Relaxed structures from a DFT study of an adlayer of NH2 on Al-terminated Al3Ta(110)

They can include metastable forms and reference structures, such as a clean host or a free molecule. Learned potentials proposed many of the starting structures, and made any amorphous part.

A slab (Al66H2NTa18), relaxed in rev-vdW-DF2 with the first 48 atoms held:
87
Lattice="10.8783 0 0 -2.7196 12.8247 0 0 0 25" pbc="T T F"
Al 1.36 2.138 6
Al 4.079 2.138 6
Al 6.799 2.138 6
Al 9.518 2.138 6
Al -1.36 6.412 6
Al 1.36 6.412 6
Al 4.079 6.412 6
Al 6.799 6.412 6
Al -1.36 10.687 6
Al 1.36 10.687 6
Al 4.079 10.687 6
Al 6.799 10.687 6
Al 0 0 7.36
Ta 2.72 0 7.36
Al 5.439 0 7.36
Ta 8.159 0 7.36
Ta 0 4.275 7.36
Al 2.72 4.275 7.36
Ta 5.439 4.275 7.36
Al 8.159 4.275 7.36
Al 0 8.55 7.36
Ta 2.72 8.55 7.36
Al 5.439 8.55 7.36
Ta 8.159 8.55 7.36
Al 1.36 2.138 8.72
Al 4.079 2.138 8.72
Al 6.799 2.138 8.72
Al 9.518 2.138 8.72
Al -1.36 6.412 8.72
Al 1.36 6.412 8.72
Al 4.079 6.412 8.72
Al 6.799 6.412 8.72
Al -1.36 10.687 8.72
Al 1.36 10.687 8.72
Al 4.079 10.687 8.72
Al 6.799 10.687 8.72
Ta 0 0 10.079
Al 2.72 0 10.079
Ta 5.439 0 10.079
Al 8.159 0 10.079
Al 0 4.275 10.079
Ta 2.72 4.275 10.079
Al 5.439 4.275 10.079
Ta 8.159 4.275 10.079
Ta 0 8.55 10.079
Al 2.72 8.55 10.079
Ta 5.439 8.55 10.079
Al 8.159 8.55 10.079
Al 1.356 2.138 11.417
Al 4.087 2.139 11.418
Al 6.809 2.138 11.435
Al 9.512 2.141 11.436
Al -1.355 6.413 11.412
Al 1.364 6.414 11.412
Al 4.079 6.414 11.41
Al 6.798 6.415 11.412
Al -1.359 10.686 11.412
Al 1.36 10.685 11.41
Al 4.078 10.692 11.41
Al 6.802 10.689 11.411
Ta 5.447 12.814 12.741
Ta 0.008 4.272 12.784
Ta 5.443 4.272 12.784
Ta 2.723 8.55 12.788
Ta 8.168 8.538 12.798
Ta 0.004 12.816 12.791
Al 8.164 4.282 12.909
Al -0.003 0.013 13.022
Al 5.454 0.015 13.02
Al 2.726 4.272 13.001
Al 0.008 8.546 13
Al 5.443 8.552 13.006
Al 1.372 6.408 14.046
Al 4.088 6.406 14.045
Al -1.358 10.685 14.047
Al 1.376 10.689 14.046
Al 4.098 10.701 14.045
Al 6.797 10.697 14.048
Al 1.377 2.151 14.059
Al 4.076 2.151 14.059
Al 6.795 2.151 14.147
Al 9.536 2.153 14.148
Al -1.346 6.404 14.056
Al 6.799 6.404 14.055
N 8.164 2.311 15.582
H 8.164 1.5 16.211
H 8.163 3.162 16.157

A slab (Al66H2NTa18), relaxed in rev-vdW-DF2 with the first 48 atoms held:
87
Lattice="10.8783 0 0 -2.7196 12.8247 0 0 0 25" pbc="T T F"
Al 1.36 2.138 6
Al 4.079 2.138 6
Al 6.799 2.138 6
Al 9.518 2.138 6
Al -1.36 6.412 6
Al 1.36 6.412 6
Al 4.079 6.412 6
Al 6.799 6.412 6
Al -1.36 10.687 6
Al 1.36 10.687 6
Al 4.079 10.687 6
Al 6.799 10.687 6
Al 0 0 7.36
Ta 2.72 0 7.36
Al 5.439 0 7.36
Ta 8.159 0 7.36
Ta 0 4.275 7.36
Al 2.72 4.275 7.36
Ta 5.439 4.275 7.36
Al 8.159 4.275 7.36
Al 0 8.55 7.36
Ta 2.72 8.55 7.36
Al 5.439 8.55 7.36
Ta 8.159 8.55 7.36
Al 1.36 2.138 8.72
Al 4.079 2.138 8.72
Al 6.799 2.138 8.72
Al 9.518 2.138 8.72
Al -1.36 6.412 8.72
Al 1.36 6.412 8.72
Al 4.079 6.412 8.72
Al 6.799 6.412 8.72
Al -1.36 10.687 8.72
Al 1.36 10.687 8.72
Al 4.079 10.687 8.72
Al 6.799 10.687 8.72
Ta 0 0 10.079
Al 2.72 0 10.079
Ta 5.439 0 10.079
Al 8.159 0 10.079
Al 0 4.275 10.079
Ta 2.72 4.275 10.079
Al 5.439 4.275 10.079
Ta 8.159 4.275 10.079
Ta 0 8.55 10.079
Al 2.72 8.55 10.079
Ta 5.439 8.55 10.079
Al 8.159 8.55 10.079
Al 4.075 2.131 11.39
Al 6.796 2.139 11.411
Al 9.518 2.146 11.397
Al -1.356 6.411 11.412
Al 1.361 6.411 11.414
Al 4.082 6.422 11.408
Al 6.805 6.42 11.405
Al -1.352 10.691 11.412
Al 1.358 10.701 11.422
Al 4.076 10.689 11.414
Al 6.797 10.687 11.411
Al 1.355 2.115 11.466
Ta 8.146 0.002 12.782
Ta -0.002 4.273 12.795
Ta 5.466 4.311 12.761
Ta 8.158 8.546 12.776
Ta 2.719 8.554 12.785
Ta 2.709 0.012 12.893
Al 8.131 12.806 12.913
Al 5.438 0.002 13.048
Al 2.737 4.281 13.007
Al 8.168 4.288 12.999
Al 0.002 8.533 12.986
Al 5.439 8.55 12.996
Al 9.512 2.143 14.022
Al 4.198 2.245 13.981
Al 6.837 2.156 14.047
Al 4.085 6.42 14.047
Al 6.816 6.427 14.048
Al -1.375 10.634 14.045
Al -1.348 6.408 14.051
Al 1.369 6.412 14.06
Al 1.357 10.656 14.07
Al 4.081 10.684 14.055
Al 6.8 10.683 14.057
Al 1.365 2.211 14.154
N 1.993 0.746 15.183
H 1.303 0.105 15.6
H 2.772 0.825 15.843

A slab (Al66H8N4Ta18), relaxed in rev-vdW-DF2 with the first 48 atoms held:
96
Lattice="10.8783 0 0 -2.7196 12.8247 0 0 0 25" pbc="T T F"
Al 1.36 2.138 6
Al 4.079 2.138 6
Al 6.799 2.138 6
Al 9.518 2.138 6
Al -1.36 6.412 6
Al 1.36 6.412 6
Al 4.079 6.412 6
Al 6.799 6.412 6
Al -1.36 10.687 6
Al 1.36 10.687 6
Al 4.079 10.687 6
Al 6.799 10.687 6
Al 0 0 7.36
Ta 2.72 0 7.36
Al 5.439 0 7.36
Ta 8.159 0 7.36
Ta 0 4.275 7.36
Al 2.72 4.275 7.36
Ta 5.439 4.275 7.36
Al 8.159 4.275 7.36
Al 0 8.55 7.36
Ta 2.72 8.55 7.36
Al 5.439 8.55 7.36
Ta 8.159 8.55 7.36
Al 1.36 2.138 8.72
Al 4.079 2.138 8.72
Al 6.799 2.138 8.72
Al 9.518 2.138 8.72
Al -1.36 6.412 8.72
Al 1.36 6.412 8.72
Al 4.079 6.412 8.72
Al 6.799 6.412 8.72
Al -1.36 10.687 8.72
Al 1.36 10.687 8.72
Al 4.079 10.687 8.72
Al 6.799 10.687 8.72
Ta 0 0 10.079
Al 2.72 0 10.079
Ta 5.439 0 10.079
Al 8.159 0 10.079
Al 0 4.275 10.079
Ta 2.72 4.275 10.079
Al 5.439 4.275 10.079
Ta 8.159 4.275 10.079
Ta 0 8.55 10.079
Al 2.72 8.55 10.079
Ta 5.439 8.55 10.079
Al 8.159 8.55 10.079
Al 1.359 2.138 11.419
Al 4.1 2.13 11.43
Al 9.497 2.144 11.43
Al -1.349 6.415 11.414
Al 1.37 6.409 11.434
Al 4.067 6.407 11.439
Al 6.786 6.412 11.415
Al -1.371 10.69 11.435
Al 1.348 10.686 11.414
Al 4.091 10.687 11.415
Al 6.811 10.693 11.438
Al 6.798 2.138 11.48
Ta 5.437 4.278 12.744
Ta 5.439 12.821 12.744
Ta 2.711 0.004 12.776
Ta 0.006 4.271 12.776
Ta 8.162 8.53 12.753
Ta 2.714 8.57 12.753
Al 10.869 0.02 12.926
Al 2.727 4.255 12.926
Al 8.15 4.282 12.909
Al 2.726 12.818 12.91
Al -0.001 8.55 13.043
Al 5.438 8.55 13.043
Al 1.359 2.138 14.073
Al 4.03 2.14 14.124
Al 9.565 2.135 14.125
Al 1.347 6.392 14.132
Al 4.098 6.384 14.138
Al 6.798 6.383 14.054
Al 9.506 6.399 14.056
Al -1.35 10.708 14.132
Al 1.369 10.701 14.056
Al 4.077 10.716 14.054
Al 6.778 10.716 14.138
Al 6.797 2.138 14.299
N 5.288 1.851 15.592
N 8.307 2.424 15.592
N 2.715 6.229 15.569
N 8.16 10.87 15.569
H 5.237 0.944 16.073
H 8.358 3.331 16.074
H 2.703 5.375 16.143
H 8.172 11.724 16.143
H 2.715 7.042 16.195
H 8.16 10.057 16.195
H 8.312 1.681 16.302
H 5.283 2.594 16.302

A slab (Al66H8N4Ta18), relaxed in rev-vdW-DF2 with the first 48 atoms held:
96
Lattice="10.8783 0 0 -2.7196 12.8247 0 0 0 25" pbc="T T F"
Al 1.36 2.138 6
Al 4.079 2.138 6
Al 6.799 2.138 6
Al 9.518 2.138 6
Al -1.36 6.412 6
Al 1.36 6.412 6
Al 4.079 6.412 6
Al 6.799 6.412 6
Al -1.36 10.687 6
Al 1.36 10.687 6
Al 4.079 10.687 6
Al 6.799 10.687 6
Al 0 0 7.36
Ta 2.72 0 7.36
Al 5.439 0 7.36
Ta 8.159 0 7.36
Ta 0 4.275 7.36
Al 2.72 4.275 7.36
Ta 5.439 4.275 7.36
Al 8.159 4.275 7.36
Al 0 8.55 7.36
Ta 2.72 8.55 7.36
Al 5.439 8.55 7.36
Ta 8.159 8.55 7.36
Al 1.36 2.138 8.72
Al 4.079 2.138 8.72
Al 6.799 2.138 8.72
Al 9.518 2.138 8.72
Al -1.36 6.412 8.72
Al 1.36 6.412 8.72
Al 4.079 6.412 8.72
Al 6.799 6.412 8.72
Al -1.36 10.687 8.72
Al 1.36 10.687 8.72
Al 4.079 10.687 8.72
Al 6.799 10.687 8.72
Ta 0 0 10.079
Al 2.72 0 10.079
Ta 5.439 0 10.079
Al 8.159 0 10.079
Al 0 4.275 10.079
Ta 2.72 4.275 10.079
Al 5.439 4.275 10.079
Ta 8.159 4.275 10.079
Ta 0 8.55 10.079
Al 2.72 8.55 10.079
Ta 5.439 8.55 10.079
Al 8.159 8.55 10.079
Al 1.366 2.145 11.432
Al 4.074 2.146 11.432
Al 6.805 2.145 11.432
Al 9.513 2.146 11.432
Al -1.357 6.415 11.409
Al 1.357 6.415 11.409
Al 4.082 6.415 11.409
Al 6.796 6.415 11.409
Al -1.367 10.693 11.438
Al 1.367 10.692 11.437
Al 4.072 10.693 11.438
Al 6.806 10.692 11.437
Ta 0 12.813 12.734
Ta 5.44 12.813 12.733
Ta 0.001 4.256 12.784
Ta 5.44 4.256 12.784
Ta 2.719 8.518 12.76
Ta 8.158 8.518 12.759
Al 0 0.03 12.937
Al 5.439 0.03 12.937
Al 2.72 4.274 12.906
Al 8.159 4.274 12.906
Al 0 8.566 13.052
Al 5.439 8.566 13.052
Al -1.356 6.402 14.043
Al 1.357 6.401 14.042
Al 4.083 6.401 14.043
Al 6.797 6.401 14.042
Al 1.361 2.154 14.148
Al 4.078 2.153 14.147
Al 6.8 2.154 14.147
Al 9.517 2.153 14.148
Al -1.345 10.733 14.136
Al 1.345 10.734 14.135
Al 4.095 10.733 14.136
Al 6.784 10.734 14.135
N 2.72 2.313 15.599
N 8.158 2.314 15.598
N 2.72 10.85 15.574
N 8.159 10.851 15.574
H 2.721 1.502 16.227
H 8.159 1.503 16.227
H 2.721 3.169 16.17
H 8.159 3.17 16.168
H 2.719 10.021 16.179
H 8.158 10.021 16.179
H 2.719 11.689 16.169
H 8.159 11.689 16.17

A slab (Al66H8N4Ta18), relaxed in rev-vdW-DF2 with the first 48 atoms held:
96
Lattice="10.8783 0 0 -2.7196 12.8247 0 0 0 25" pbc="T T F"
Al 1.36 2.138 6
Al 4.079 2.138 6
Al 6.799 2.138 6
Al 9.518 2.138 6
Al -1.36 6.412 6
Al 1.36 6.412 6
Al 4.079 6.412 6
Al 6.799 6.412 6
Al -1.36 10.687 6
Al 1.36 10.687 6
Al 4.079 10.687 6
Al 6.799 10.687 6
Al 0 0 7.36
Ta 2.72 0 7.36
Al 5.439 0 7.36
Ta 8.159 0 7.36
Ta 0 4.275 7.36
Al 2.72 4.275 7.36
Ta 5.439 4.275 7.36
Al 8.159 4.275 7.36
Al 0 8.55 7.36
Ta 2.72 8.55 7.36
Al 5.439 8.55 7.36
Ta 8.159 8.55 7.36
Al 1.36 2.138 8.72
Al 4.079 2.138 8.72
Al 6.799 2.138 8.72
Al 9.518 2.138 8.72
Al -1.36 6.412 8.72
Al 1.36 6.412 8.72
Al 4.079 6.412 8.72
Al 6.799 6.412 8.72
Al -1.36 10.687 8.72
Al 1.36 10.687 8.72
Al 4.079 10.687 8.72
Al 6.799 10.687 8.72
Ta 0 0 10.079
Al 2.72 0 10.079
Ta 5.439 0 10.079
Al 8.159 0 10.079
Al 0 4.275 10.079
Ta 2.72 4.275 10.079
Al 5.439 4.275 10.079
Ta 8.159 4.275 10.079
Ta 0 8.55 10.079
Al 2.72 8.55 10.079
Ta 5.439 8.55 10.079
Al 8.159 8.55 10.079
Al 1.353 2.138 11.416
Al 4.086 2.137 11.416
Al 6.81 2.141 11.433
Al 9.507 2.142 11.434
Al -1.356 6.419 11.429
Al 1.36 6.417 11.433
Al 4.084 6.419 11.435
Al 6.789 6.423 11.433
Al -1.353 10.683 11.434
Al 1.352 10.686 11.43
Al 4.071 10.692 11.411
Al 6.808 10.689 11.413
Ta 2.719 0 12.742
Ta -0.004 4.265 12.744
Ta 5.441 4.261 12.746
Ta 8.162 8.529 12.781
Ta 2.717 8.553 12.767
Ta 5.44 12.805 12.751
Al 8.158 4.297 12.944
Al 0.003 8.547 12.856
Al 5.436 8.563 12.897
Al 5.436 0.001 13.036
Al 2.719 4.294 13.049
Al -2.717 12.822 13.046
Al 1.37 2.154 14.045
Al 4.064 2.155 14.045
Al 4.091 10.671 14.047
Al 6.782 2.154 14.132
Al 9.536 2.153 14.132
Al -1.362 6.439 14.144
Al 6.79 6.436 14.142
Al 1.383 6.456 14.138
Al 4.065 6.452 14.135
Al -1.384 10.657 14.136
Al 1.378 10.662 14.131
Al 6.792 10.669 14.053
N 8.159 2.309 15.569
N 0.014 6.537 15.587
N 5.424 6.608 15.581
N 0.001 10.543 15.57
H 0.03 5.678 16.148
H 5.425 7.471 16.142
H 0.001 11.395 16.143
H 8.159 1.488 16.185
H 8.157 3.155 16.156
H 5.41 5.804 16.218
H 0.012 7.339 16.232
H 0.004 9.735 16.205

A slab (Al66H8N4Ta18), relaxed in rev-vdW-DF2 with the first 48 atoms held:
96
Lattice="10.8783 0 0 -2.7196 12.8247 0 0 0 25" pbc="T T F"
Al 1.36 2.138 6
Al 4.079 2.138 6
Al 6.799 2.138 6
Al 9.518 2.138 6
Al -1.36 6.412 6
Al 1.36 6.412 6
Al 4.079 6.412 6
Al 6.799 6.412 6
Al -1.36 10.687 6
Al 1.36 10.687 6
Al 4.079 10.687 6
Al 6.799 10.687 6
Al 0 0 7.36
Ta 2.72 0 7.36
Al 5.439 0 7.36
Ta 8.159 0 7.36
Ta 0 4.275 7.36
Al 2.72 4.275 7.36
Ta 5.439 4.275 7.36
Al 8.159 4.275 7.36
Al 0 8.55 7.36
Ta 2.72 8.55 7.36
Al 5.439 8.55 7.36
Ta 8.159 8.55 7.36
Al 1.36 2.138 8.72
Al 4.079 2.138 8.72
Al 6.799 2.138 8.72
Al 9.518 2.138 8.72
Al -1.36 6.412 8.72
Al 1.36 6.412 8.72
Al 4.079 6.412 8.72
Al 6.799 6.412 8.72
Al -1.36 10.687 8.72
Al 1.36 10.687 8.72
Al 4.079 10.687 8.72
Al 6.799 10.687 8.72
Ta 0 0 10.079
Al 2.72 0 10.079
Ta 5.439 0 10.079
Al 8.159 0 10.079
Al 0 4.275 10.079
Ta 2.72 4.275 10.079
Al 5.439 4.275 10.079
Ta 8.159 4.275 10.079
Ta 0 8.55 10.079
Al 2.72 8.55 10.079
Ta 5.439 8.55 10.079
Al 8.159 8.55 10.079
Al 1.359 2.14 11.437
Al 4.081 2.14 11.437
Al 6.798 2.14 11.437
Al 9.52 2.14 11.437
Al -1.36 6.412 11.406
Al 1.36 6.412 11.406
Al 4.079 6.412 11.406
Al 6.799 6.412 11.406
Al -1.362 10.684 11.437
Al 1.36 10.685 11.437
Al 4.077 10.684 11.437
Al 6.8 10.685 11.437
Ta 2.719 0 12.72
Ta 8.158 0 12.72
Ta 0 4.283 12.778
Ta 5.439 4.282 12.779
Ta 2.719 8.542 12.779
Ta 8.158 8.542 12.779
Al 2.719 4.282 12.903
Al 8.159 4.282 12.903
Al 0 8.543 12.903
Al 5.439 8.543 12.903
Al 0 0 13.116
Al 5.439 0 13.116
Al -1.361 6.412 14.045
Al 1.359 6.412 14.043
Al 4.078 6.412 14.045
Al 6.798 6.412 14.043
Al 1.353 2.168 14.141
Al 4.085 2.167 14.141
Al 6.793 2.168 14.141
Al 9.524 2.167 14.14
Al -1.366 10.657 14.14
Al 1.365 10.657 14.141
Al 4.074 10.658 14.142
Al 6.805 10.656 14.14
N 2.72 2.357 15.581
N 8.159 2.356 15.581
N -0.001 10.468 15.581
N 5.44 10.468 15.581
H 2.72 3.236 16.115
H 8.159 3.235 16.116
H 0 9.589 16.116
H 5.441 9.589 16.115
H 2.719 1.576 16.246
H 8.16 1.576 16.246
H -0.002 11.249 16.245
H 5.443 11.248 16.246

A slab (Al66H12N6Ta18), relaxed in rev-vdW-DF2 with the first 48 atoms held:
102
Lattice="10.8783 0 0 -2.7196 12.8247 0 0 0 25" pbc="T T F"
Al 1.36 2.138 6
Al 4.079 2.138 6
Al 6.799 2.138 6
Al 9.518 2.138 6
Al -1.36 6.412 6
Al 1.36 6.412 6
Al 4.079 6.412 6
Al 6.799 6.412 6
Al -1.36 10.687 6
Al 1.36 10.687 6
Al 4.079 10.687 6
Al 6.799 10.687 6
Al 0 0 7.36
Ta 2.72 0 7.36
Al 5.439 0 7.36
Ta 8.159 0 7.36
Ta 0 4.275 7.36
Al 2.72 4.275 7.36
Ta 5.439 4.275 7.36
Al 8.159 4.275 7.36
Al 0 8.55 7.36
Ta 2.72 8.55 7.36
Al 5.439 8.55 7.36
Ta 8.159 8.55 7.36
Al 1.36 2.138 8.72
Al 4.079 2.138 8.72
Al 6.799 2.138 8.72
Al 9.518 2.138 8.72
Al -1.36 6.412 8.72
Al 1.36 6.412 8.72
Al 4.079 6.412 8.72
Al 6.799 6.412 8.72
Al -1.36 10.687 8.72
Al 1.36 10.687 8.72
Al 4.079 10.687 8.72
Al 6.799 10.687 8.72
Ta 0 0 10.079
Al 2.72 0 10.079
Ta 5.439 0 10.079
Al 8.159 0 10.079
Al 0 4.275 10.079
Ta 2.72 4.275 10.079
Al 5.439 4.275 10.079
Ta 8.159 4.275 10.079
Ta 0 8.55 10.079
Al 2.72 8.55 10.079
Ta 5.439 8.55 10.079
Al 8.159 8.55 10.079
Al 1.37 2.145 11.433
Al 4.07 2.147 11.433
Al 6.809 2.145 11.433
Al 9.509 2.147 11.433
Al -1.35 6.42 11.433
Al 1.35 6.421 11.433
Al 4.09 6.42 11.433
Al 6.789 6.422 11.433
Al -1.369 10.696 11.433
Al 1.37 10.695 11.433
Al 4.07 10.696 11.433
Al 6.809 10.695 11.433
Ta 0.001 4.247 12.74
Ta 5.44 4.247 12.74
Ta 2.72 8.521 12.74
Ta 8.159 8.521 12.74
Ta 0.001 12.796 12.74
Ta 5.44 12.796 12.74
Al 0 0.021 12.946
Al 5.44 0.022 12.947
Al 2.72 4.296 12.947
Al 8.159 4.296 12.946
Al 0 8.571 12.946
Al 5.44 8.571 12.946
Al 1.353 2.16 14.132
Al 4.086 2.16 14.133
Al 6.792 2.162 14.133
Al 9.525 2.16 14.133
Al 1.367 6.435 14.133
Al 4.073 6.436 14.132
Al 6.806 6.435 14.133
Al 9.512 6.436 14.132
Al -1.353 10.71 14.133
Al 1.353 10.711 14.132
Al 4.086 10.71 14.133
Al 6.792 10.711 14.132
N 2.72 2.296 15.583
N 8.158 2.296 15.583
N -0.001 6.57 15.582
N 5.439 6.572 15.582
N 2.719 10.848 15.582
N 8.158 10.847 15.583
H 2.72 1.471 16.193
H 8.157 1.471 16.193
H 2.719 3.141 16.17
H 8.156 3.141 16.17
H 0 5.745 16.193
H 5.438 5.748 16.193
H -0.002 7.415 16.169
H 5.437 7.418 16.169
H 2.719 10.023 16.193
H 8.158 10.023 16.193
H 2.718 11.693 16.169
H 8.157 11.693 16.169

A slab (Al66H12N6Ta18), relaxed in rev-vdW-DF2 with the first 48 atoms held:
102
Lattice="10.8783 0 0 -2.7196 12.8247 0 0 0 25" pbc="T T F"
Al 1.36 2.138 6
Al 4.079 2.138 6
Al 6.799 2.138 6
Al 9.518 2.138 6
Al -1.36 6.412 6
Al 1.36 6.412 6
Al 4.079 6.412 6
Al 6.799 6.412 6
Al -1.36 10.687 6
Al 1.36 10.687 6
Al 4.079 10.687 6
Al 6.799 10.687 6
Al 0 0 7.36
Ta 2.72 0 7.36
Al 5.439 0 7.36
Ta 8.159 0 7.36
Ta 0 4.275 7.36
Al 2.72 4.275 7.36
Ta 5.439 4.275 7.36
Al 8.159 4.275 7.36
Al 0 8.55 7.36
Ta 2.72 8.55 7.36
Al 5.439 8.55 7.36
Ta 8.159 8.55 7.36
Al 1.36 2.138 8.72
Al 4.079 2.138 8.72
Al 6.799 2.138 8.72
Al 9.518 2.138 8.72
Al -1.36 6.412 8.72
Al 1.36 6.412 8.72
Al 4.079 6.412 8.72
Al 6.799 6.412 8.72
Al -1.36 10.687 8.72
Al 1.36 10.687 8.72
Al 4.079 10.687 8.72
Al 6.799 10.687 8.72
Ta 0 0 10.079
Al 2.72 0 10.079
Ta 5.439 0 10.079
Al 8.159 0 10.079
Al 0 4.275 10.079
Ta 2.72 4.275 10.079
Al 5.439 4.275 10.079
Ta 8.159 4.275 10.079
Ta 0 8.55 10.079
Al 2.72 8.55 10.079
Ta 5.439 8.55 10.079
Al 8.159 8.55 10.079
Al 1.36 2.135 11.433
Al 4.08 2.13 11.434
Al 6.791 2.132 11.428
Al 9.521 2.134 11.426
Al 1.344 6.415 11.429
Al 4.079 6.413 11.419
Al 6.814 6.409 11.428
Al -1.364 10.69 11.426
Al 1.365 10.694 11.428
Al 4.077 10.694 11.434
Al 6.797 10.69 11.433
Al -1.36 6.413 11.477
Ta -0.005 4.273 12.719
Ta 5.434 4.274 12.731
Ta 2.721 8.551 12.731
Ta 8.159 8.551 12.719
Ta 8.152 0.018 12.769
Al 10.876 0 12.846
Ta 0.003 12.807 12.769
Al 5.437 0 12.854
Al 8.164 4.26 12.954
Al -0.009 8.565 12.954
Al 2.708 4.262 13.08
Al 5.447 8.563 13.08
Al 4.075 6.412 14.041
Al 1.377 2.093 14.128
Al 4.053 2.09 14.133
Al 6.795 2.111 14.132
Al 9.513 2.112 14.123
Al 1.41 6.418 14.104
Al 6.739 6.407 14.102
Al -1.358 10.712 14.123
Al 1.359 10.714 14.132
Al 4.101 10.735 14.133
Al 6.778 10.732 14.129
Al 9.513 6.413 14.289
N 0.002 1.977 15.572
N 5.425 1.999 15.581
N 7.994 6.149 15.585
N 0.153 6.676 15.586
N 2.729 10.828 15.581
N 8.153 10.845 15.572
H 5.41 2.855 16.147
H 7.945 5.25 16.083
H 0.2 7.574 16.087
H 2.744 9.972 16.149
H -0.005 1.152 16.187
H 5.429 1.192 16.22
H 0.012 2.815 16.164
H 8.143 10.006 16.162
H 2.725 11.636 16.218
H 8.161 11.668 16.19
H 0.178 5.92 16.281
H 7.97 6.904 16.28

A slab (Al66H12N6Ta18), relaxed in rev-vdW-DF2 with the first 48 atoms held:
102
Lattice="10.8783 0 0 -2.7196 12.8247 0 0 0 25" pbc="T T F"
Al 1.36 2.138 6
Al 4.079 2.138 6
Al 6.799 2.138 6
Al 9.518 2.138 6
Al -1.36 6.412 6
Al 1.36 6.412 6
Al 4.079 6.412 6
Al 6.799 6.412 6
Al -1.36 10.687 6
Al 1.36 10.687 6
Al 4.079 10.687 6
Al 6.799 10.687 6
Al 0 0 7.36
Ta 2.72 0 7.36
Al 5.439 0 7.36
Ta 8.159 0 7.36
Ta 0 4.275 7.36
Al 2.72 4.275 7.36
Ta 5.439 4.275 7.36
Al 8.159 4.275 7.36
Al 0 8.55 7.36
Ta 2.72 8.55 7.36
Al 5.439 8.55 7.36
Ta 8.159 8.55 7.36
Al 1.36 2.138 8.72
Al 4.079 2.138 8.72
Al 6.799 2.138 8.72
Al 9.518 2.138 8.72
Al -1.36 6.412 8.72
Al 1.36 6.412 8.72
Al 4.079 6.412 8.72
Al 6.799 6.412 8.72
Al -1.36 10.687 8.72
Al 1.36 10.687 8.72
Al 4.079 10.687 8.72
Al 6.799 10.687 8.72
Ta 0 0 10.079
Al 2.72 0 10.079
Ta 5.439 0 10.079
Al 8.159 0 10.079
Al 0 4.275 10.079
Ta 2.72 4.275 10.079
Al 5.439 4.275 10.079
Ta 8.159 4.275 10.079
Ta 0 8.55 10.079
Al 2.72 8.55 10.079
Ta 5.439 8.55 10.079
Al 8.159 8.55 10.079
Al 1.367 2.146 11.433
Al 4.077 2.141 11.434
Al 6.801 2.141 11.435
Al 9.511 2.149 11.432
Al -1.339 6.419 11.427
Al 4.061 6.409 11.423
Al 6.798 6.416 11.415
Al -1.381 10.695 11.425
Al 1.363 10.686 11.42
Al 4.096 10.681 11.431
Al 1.354 6.411 11.477
Al 6.803 10.687 11.481
Ta 0.008 4.254 12.745
Ta 2.713 8.541 12.732
Ta 8.155 8.536 12.742
Ta 0.002 12.805 12.741
Ta 5.442 12.819 12.721
Ta 5.436 4.281 12.764
Al 2.72 4.275 12.874
Al 8.163 4.3 12.911
Al 5.435 8.539 12.932
Al 0.002 8.562 12.93
Al 10.867 0.014 12.965
Al 5.452 0.005 13.085
Al 1.357 2.171 14.137
Al 4.106 2.18 14.132
Al 6.787 2.171 14.123
Al 9.527 2.173 14.128
Al 4.133 6.406 14.108
Al 6.802 6.424 14.057
Al 9.466 6.419 14.108
Al -1.313 10.679 14.111
Al 1.367 10.675 14.053
Al 4.022 10.666 14.105
Al 1.354 6.393 14.293
Al 6.795 10.681 14.291
N 2.736 2.257 15.582
N 8.151 2.349 15.562
N 2.877 6.213 15.598
N -0.156 6.669 15.588
N 5.281 10.414 15.585
N 8.312 10.922 15.595
H 2.748 1.393 16.136
H 8.14 3.222 16.107
H -0.193 7.566 16.091
H 5.245 9.512 16.08
H 8.363 11.808 16.117
H 8.144 1.558 16.214
H 2.735 3.055 16.231
H 2.944 5.37 16.184
H 2.878 7.031 16.22
H -0.178 5.909 16.277
H 8.316 10.148 16.27
H 5.252 11.165 16.285
